Relaxed structures: Fm-3m TiN(100) on I-4 ZnGa2Te4(100)

8 cells of TiN(100) on 1 of ZnGa2Te4(100), with [011] along [010]; the film is strained by −0.1% and −1.2% in the plane and +0.5% along its normal. The learned potential PET-MAD placed the film on the substrate, for up to three pairs of terminations. DFT then relaxed up to 6 Å on each side of the interface, with the rest of the substrate held and the rest of the film rigid, and the same atoms of each slab alone.

The interface (16 Ga, 48 N, 32 Te, 48 Ti and 8 Zn atoms), relaxed in r2SCAN+rVV10:
152
Lattice="5.9775 0 0 0 11.8225 0 0 0 51.2" pbc="T T F"
Te 4.536 7.309 6.88
Te 1.435 10.416 6.968
Ga 5.94 8.798 8.386
Zn 3.367 6.391 8.903
Ga 2.614 11.374 8.97
Te 1.415 1.615 9.973
Te 4.578 4.334 9.993
Te 1.5 7.566 10.234
Te 4.485 10.184 10.23
Zn 0.006 0.038 11.616
Ga 3.004 2.971 11.613
Ga 0.007 5.898 11.605
Te 4.397 7.489 13.004
Te 1.596 10.245 13.02
Te 4.569 1.577 13.207
Te 1.393 4.334 13.191
Ga 2.989 0 14.6
Zn 2.989 5.911 14.6
Ga 0 8.867 14.6
Te 1.409 1.577 15.993
Te 4.585 4.334 16.008
Te 1.58 7.489 16.196
Te 4.381 10.245 16.18
Zn 0 0 17.588
Ga 2.989 2.956 17.588
Ga 0 5.911 17.588
Te 4.397 7.489 18.981
Te 1.596 10.245 18.997
Te 4.569 1.577 19.185
Te 1.393 4.334 19.169
Ga 2.989 0 20.577
Zn 2.989 5.911 20.577
Ga 0 8.867 20.577
Te 1.409 1.577 21.97
Te 4.585 4.334 21.986
Te 1.58 7.489 22.173
Te 4.381 10.245 22.157
Zn 0 0 23.566
Ga 2.989 2.956 23.566
Ga 0 5.911 23.566
Te 4.397 7.489 24.959
Te 1.596 10.245 24.975
Te 1.393 4.334 25.146
Te 4.569 1.577 25.162
Ga 3.009 11.778 26.519
Ga 0.063 8.788 26.557
Zn 2.932 5.955 26.65
Te 1.54 1.711 27.797
Te 4.676 4.574 28.07
Te 4.399 10.172 28.117
Te 1.475 7.486 28.287
Zn 5.771 0.338 28.99
Ga 3.098 3.096 29.472
Ga 5.434 6.391 30.101
Te 4.237 1.178 30.876
Te 1.472 4.501 30.913
Ti 1.773 4.176 33.621
N 0.288 8.617 33.62
N 3.272 8.617 33.612
N 0.29 11.563 33.627
Ti 4.769 1.24 33.661
N 0.279 2.693 33.687
N 3.261 2.712 33.67
Ti 4.767 4.182 33.743
N 0.276 5.666 33.676
N 3.289 5.665 33.675
Ti 1.786 7.126 33.737
Ti 4.777 7.135 33.702
N 3.26 11.551 33.691
Ti 1.779 1.221 33.75
Ti 1.777 10.09 33.766
Ti 4.763 10.095 33.758
N 1.775 1.224 35.745
N 4.763 1.23 35.746
N 1.778 4.179 35.749
N 4.766 4.181 35.74
N 1.779 7.136 35.735
N 4.768 7.133 35.728
N 1.774 10.092 35.746
N 4.766 10.089 35.744
Ti 0.282 2.701 35.786
Ti 3.266 2.709 35.781
Ti 0.293 5.649 35.778
Ti 3.268 5.654 35.782
Ti 0.279 8.605 35.78
Ti 3.276 8.605 35.781
Ti 0.268 11.584 35.782
Ti 3.28 11.577 35.791
Ti 1.777 7.131 37.848
Ti 4.765 10.093 37.85
Ti 1.776 1.229 37.853
Ti 4.765 1.226 37.862
N 0.282 2.705 37.907
N 3.27 2.704 37.907
Ti 1.775 4.182 37.871
Ti 4.765 4.18 37.852
N 0.282 5.658 37.904
N 3.271 5.657 37.904
Ti 4.766 7.138 37.853
N 0.282 8.613 37.9
N 3.271 8.613 37.901
Ti 1.776 10.088 37.851
N 0.282 11.57 37.904
N 3.27 11.571 37.908
N 1.778 1.225 39.986
N 4.767 1.225 39.986
Ti 0.281 2.704 40.016
Ti 3.27 2.704 40.016
N 1.778 4.181 39.986
N 4.767 4.181 39.986
Ti 0.281 5.659 40.016
Ti 3.27 5.659 40.016
N 1.778 7.136 39.986
N 4.767 7.136 39.986
Ti 0.281 8.615 40.016
Ti 3.27 8.615 40.016
N 1.778 10.092 39.986
N 4.767 10.092 39.986
Ti 0.281 11.571 40.016
Ti 3.27 11.571 40.016
Ti 1.776 1.224 42.101
Ti 4.765 1.224 42.101
N 0.284 2.702 42.121
N 3.272 2.702 42.121
Ti 1.776 4.18 42.101
Ti 4.765 4.18 42.101
N 0.284 5.658 42.121
N 3.272 5.658 42.121
Ti 1.776 7.136 42.101
Ti 4.765 7.136 42.101
N 0.284 8.614 42.121
N 3.272 8.614 42.121
Ti 1.776 10.091 42.101
Ti 4.765 10.091 42.101
N 0.284 11.569 42.121
N 3.272 11.569 42.121
Ti 0.284 2.702 44.108
Ti 3.273 2.702 44.108
Ti 0.284 5.657 44.108
Ti 3.273 5.657 44.108
Ti 0.284 8.613 44.108
Ti 3.273 8.613 44.108
Ti 0.284 11.569 44.108
Ti 3.273 11.569 44.108
N 1.78 1.226 44.298
N 4.768 1.226 44.298
N 1.78 4.182 44.298
N 4.768 4.182 44.298
N 1.78 7.137 44.298
N 4.768 7.137 44.298
N 1.78 10.093 44.298
N 4.768 10.093 44.298

The strained slab of Fm-3m TiN(100) alone (48 N and 48 Ti atoms), relaxed in r2SCAN+rVV10:
96
Lattice="5.9775 0 0 0 11.8225 0 0 0 24" pbc="T T F"
N 0.275 2.709 6.661
N 3.264 2.709 6.661
N 0.275 5.665 6.661
N 3.264 5.665 6.661
N 0.275 8.62 6.661
N 3.264 8.62 6.661
N 0.275 11.576 6.661
N 3.264 11.576 6.661
Ti 1.769 1.231 6.837
Ti 4.758 1.231 6.837
Ti 1.77 4.187 6.837
Ti 4.758 4.187 6.837
Ti 1.769 7.142 6.837
Ti 4.758 7.143 6.837
Ti 1.77 10.098 6.837
Ti 4.758 10.098 6.837
N 1.77 1.232 8.815
N 4.758 1.232 8.815
N 1.77 4.187 8.815
N 4.758 4.187 8.815
N 1.77 7.143 8.815
N 4.758 7.143 8.815
N 1.77 10.098 8.815
N 4.758 10.098 8.815
Ti 0.275 2.709 8.853
Ti 3.264 2.709 8.853
Ti 0.275 5.665 8.853
Ti 3.264 5.665 8.853
Ti 0.275 8.62 8.853
Ti 3.264 8.621 8.853
Ti 0.275 11.576 8.853
Ti 3.264 11.576 8.853
Ti 1.77 1.232 10.909
Ti 4.759 1.232 10.909
Ti 1.77 4.188 10.909
Ti 4.759 4.187 10.909
Ti 1.77 7.143 10.909
Ti 4.759 7.143 10.909
Ti 1.77 10.098 10.909
Ti 4.759 10.099 10.909
N 0.276 2.71 10.969
N 3.264 2.71 10.969
N 0.275 5.665 10.969
N 3.265 5.665 10.969
N 0.276 8.621 10.969
N 3.264 8.621 10.969
N 0.276 11.576 10.969
N 3.264 11.576 10.969
N 1.771 1.231 13.047
N 4.76 1.231 13.047
N 1.771 4.187 13.047
N 4.76 4.187 13.047
N 1.771 7.143 13.047
N 4.76 7.143 13.047
N 1.771 10.098 13.047
N 4.76 10.098 13.047
Ti 0.275 2.71 13.077
Ti 3.263 2.71 13.077
Ti 0.275 5.666 13.077
Ti 3.263 5.666 13.077
Ti 0.275 8.621 13.077
Ti 3.263 8.621 13.077
Ti 0.275 11.577 13.077
Ti 3.263 11.577 13.077
Ti 1.769 1.231 15.162
Ti 4.758 1.231 15.162
N 0.277 2.709 15.182
N 3.265 2.709 15.182
Ti 1.769 4.186 15.162
Ti 4.758 4.186 15.162
N 0.277 5.664 15.182
N 3.265 5.664 15.182
Ti 1.769 7.142 15.162
Ti 4.758 7.142 15.162
N 0.277 8.62 15.182
N 3.265 8.62 15.182
Ti 1.769 10.098 15.162
Ti 4.758 10.098 15.162
N 0.277 11.576 15.182
N 3.265 11.576 15.182
Ti 0.277 2.708 17.17
Ti 3.266 2.708 17.17
Ti 0.277 5.664 17.17
Ti 3.266 5.664 17.17
Ti 0.277 8.619 17.17
Ti 3.266 8.619 17.17
Ti 0.277 11.575 17.17
Ti 3.266 11.575 17.17
N 1.773 1.232 17.36
N 4.761 1.232 17.36
N 1.773 4.188 17.36
N 4.761 4.188 17.36
N 1.773 7.144 17.36
N 4.761 7.144 17.36
N 1.773 10.099 17.36
N 4.761 10.099 17.36
